Relaxed structures: P63/mmc GaS(0001) on I41/amd YVO4(100)

4 cells of GaS(0001) on 1 of YVO4(100), with [1-100] along [001]; the film is strained by +1.4% and −0.7% in the plane and +0.1% along its normal. The learned potential PET-MAD placed the film on the substrate, for up to three pairs of terminations. DFT then relaxed up to 6 Å on each side of the interface, with the rest of the substrate held and the rest of the film rigid, and the same atoms of each slab alone.

The interface (24 Ga, 48 O, 24 S, 12 V and 12 Y atoms), relaxed in r2SCAN+rVV10:
120
Lattice="6.2837 0 0 0 7.1039 0 0 0 56" pbc="T T F"
O 5.881 0.001 6.713
O 5.119 3.547 6.712
O 3.581 1.297 7.847
O 1.136 2.249 7.845
O 1.136 4.851 7.84
O 3.584 5.801 7.844
V 6.276 3.55 7.898
V 4.726 7.101 7.9
Y 3.182 3.549 8.037
Y 1.534 7.101 8.037
O 5.217 3.552 9.276
O 5.785 7.098 9.277
O 2.678 3.553 10.214
O 2.038 7.1 10.215
V 3.14 0 11.526
O 4.229 1.308 11.528
O 0.488 2.243 11.529
V 1.575 3.552 11.525
Y 4.727 3.552 11.5
O 0.484 4.859 11.53
O 4.228 5.795 11.534
Y 6.272 7.103 11.502
O 2.048 0 12.83
O 2.665 3.552 12.83
O 5.807 0 13.755
O 5.189 3.552 13.755
Y 1.571 0 15.069
V 4.713 0 15.069
O 3.619 1.313 15.069
O 1.094 2.239 15.069
V 0 3.552 15.069
Y 3.142 3.552 15.069
O 1.094 4.865 15.069
O 3.619 5.79 15.069
O 5.807 0 16.382
O 5.189 3.552 16.382
O 2.048 0 17.307
O 2.665 3.552 17.307
Y 0 0 18.621
V 3.142 0 18.621
O 4.236 1.313 18.621
O 0.477 2.239 18.621
V 1.571 3.552 18.621
Y 4.713 3.552 18.621
O 0.477 4.865 18.621
O 4.236 5.79 18.621
O 2.048 0 19.934
O 2.665 3.552 19.934
O 5.807 0 20.859
O 5.189 3.552 20.859
Y 1.577 0 22.169
V 4.713 0 22.164
O 3.628 1.312 22.157
O 1.081 2.24 22.162
Y 3.131 3.551 22.179
V 6.278 3.551 22.169
O 1.082 4.863 22.163
O 3.629 5.791 22.156
O 5.184 3.551 23.488
O 5.81 7.103 23.48
O 2.635 3.55 24.4
O 2.071 7.101 24.381
Y 4.693 3.549 25.686
Y 0.025 7.101 25.662
V 3.135 7.101 25.739
O 4.268 1.304 25.806
O 0.45 2.242 25.843
V 1.586 3.549 25.768
O 0.45 4.855 25.844
O 4.268 5.793 25.805
O 1.99 7.1 26.941
O 2.736 3.548 26.969
S 5.058 3.542 29.198
S 5.057 7.093 29.198
S 1.875 1.771 29.275
S 1.875 5.313 29.274
Ga 3.974 1.767 30.27
Ga 0.844 3.542 30.331
Ga 3.973 5.316 30.27
Ga 0.845 7.094 30.325
Ga 3.981 1.766 32.725
Ga 0.824 3.542 32.749
Ga 3.981 5.318 32.724
Ga 0.826 7.094 32.746
S 1.891 1.766 33.803
S 5.033 3.542 33.803
S 1.891 5.318 33.803
S 5.033 7.094 33.803
S 3.965 1.768 36.966
S 0.824 3.543 36.966
S 3.965 5.319 36.966
S 0.824 7.095 36.966
Ga 1.883 1.767 38.036
Ga 5.025 3.543 38.036
Ga 1.883 5.319 38.036
Ga 5.025 7.095 38.036
Ga 1.884 1.763 40.475
Ga 5.026 3.539 40.475
Ga 1.884 5.315 40.475
Ga 5.026 7.091 40.475
S 3.967 1.763 41.544
S 0.825 3.539 41.544
S 3.967 5.315 41.544
S 0.825 7.091 41.544
S 1.89 1.768 44.706
S 5.032 3.543 44.706
S 1.89 5.319 44.706
S 5.032 7.095 44.706
Ga 3.974 1.767 45.773
Ga 0.832 3.543 45.773
Ga 3.974 5.319 45.773
Ga 0.832 7.095 45.773
Ga 3.972 1.766 48.218
Ga 0.831 3.542 48.218
Ga 3.972 5.318 48.218
Ga 0.831 7.094 48.218
S 1.89 1.768 49.293
S 5.032 3.543 49.293
S 1.89 5.319 49.293
S 5.032 7.095 49.293

The strained slab of P63/mmc GaS(0001) alone (24 Ga and 24 S atoms), relaxed in r2SCAN+rVV10:
48
Lattice="6.2837 0 0 0 7.1039 0 0 0 33.6" pbc="T T F"
S 1.892 1.768 6.763
S 5.034 3.544 6.763
S 1.892 5.32 6.762
S 5.034 7.097 6.763
Ga 3.974 1.768 7.837
Ga 0.833 3.544 7.838
Ga 3.974 5.32 7.837
Ga 0.832 7.095 7.838
Ga 3.974 1.769 10.281
Ga 0.833 3.545 10.282
Ga 3.974 5.321 10.281
Ga 0.832 7.097 10.282
S 1.891 1.769 11.348
S 5.033 3.545 11.348
S 1.891 5.321 11.348
S 5.033 7.097 11.348
S 3.965 1.771 14.511
S 0.824 3.547 14.511
S 3.965 5.323 14.511
S 0.824 7.099 14.511
Ga 1.883 1.77 15.581
Ga 5.025 3.546 15.581
Ga 1.883 5.322 15.581
Ga 5.025 7.098 15.581
Ga 1.884 1.766 18.02
Ga 5.026 3.542 18.02
Ga 1.884 5.318 18.02
Ga 5.026 7.094 18.02
S 3.967 1.766 19.089
S 0.825 3.542 19.089
S 3.967 5.318 19.089
S 0.825 7.094 19.089
S 1.89 1.771 22.251
S 5.032 3.547 22.251
S 1.89 5.323 22.251
S 5.032 7.099 22.251
Ga 3.974 1.77 23.318
Ga 0.832 3.546 23.318
Ga 3.974 5.322 23.318
Ga 0.832 7.098 23.318
Ga 3.972 1.77 25.763
Ga 0.831 3.546 25.763
Ga 3.972 5.322 25.763
Ga 0.831 7.098 25.763
S 1.89 1.771 26.838
S 5.032 3.547 26.838
S 1.89 5.323 26.838
S 5.032 7.099 26.838
